Relaxed structures: P-6m2 MoC(10-11) on P-6m2 TaN(10-11)

1 cell of MoC(10-11) on 1 of TaN(10-11), with [1-210] along [1-210]; the film is strained by +1.5% and +0.8% in the plane and −0.8% along its normal. The learned potential PET-MAD placed the film on the substrate, for up to three pairs of terminations. DFT then relaxed up to 6 Å on each side of the interface, with the rest of the substrate held and the rest of the film rigid, and the same atoms of each slab alone.

The interface (7 C, 7 Mo, 7 N and 7 Ta atoms), relaxed in r2SCAN+rVV10:
28
Lattice="2.9305 0 0 1.4652 3.8392 0 0 0 38.4" pbc="T T F"
N 2.93 2.987 6.843
Ta 1.47 1.493 7.089
N 2.931 0.914 8.668
Ta 2.932 3.108 8.967
N 1.465 2.589 10.588
Ta 2.931 0.962 10.874
N 1.465 0.446 12.458
Ta 1.465 2.646 12.776
N 2.931 2.128 14.362
Ta 1.465 0.486 14.679
N 1.466 3.807 16.266
Ta 2.93 2.167 16.581
N 1.467 1.651 18.117
Ta 2.93 0.002 18.52
Mo 1.473 1.651 20.3
C 2.927 3.319 20.288
Mo 2.928 0 22.036
C 1.463 1.621 22.412
Mo 2.928 2.144 23.927
C 1.462 3.767 24.221
Mo 1.462 0.438 25.783
C 2.927 2.073 26.096
Mo 1.461 2.553 27.637
C 1.46 0.326 27.947
Mo 2.926 0.833 29.516
C 1.461 2.472 29.792
Mo 2.929 3.019 31.344
C 2.926 0.709 31.588

The strained slab of P-6m2 MoC(10-11) alone (7 C and 7 Mo atoms), relaxed in r2SCAN+rVV10:
14
Lattice="2.9305 0 0 1.4652 3.8392 0 0 0 25.6" pbc="T T F"
Mo 1.473 1.701 7.12
C 2.932 3.279 7.348
Mo 1.467 3.812 8.894
C 1.466 1.619 9.18
Mo 2.932 2.125 10.759
C 1.466 3.753 11.064
Mo 1.466 0.423 12.62
C 2.931 2.058 12.932
Mo 1.465 2.538 14.473
C 1.463 0.311 14.784
Mo 2.929 0.818 16.353
C 1.465 2.458 16.629
Mo 2.932 3.004 18.181
C 2.93 0.694 18.425
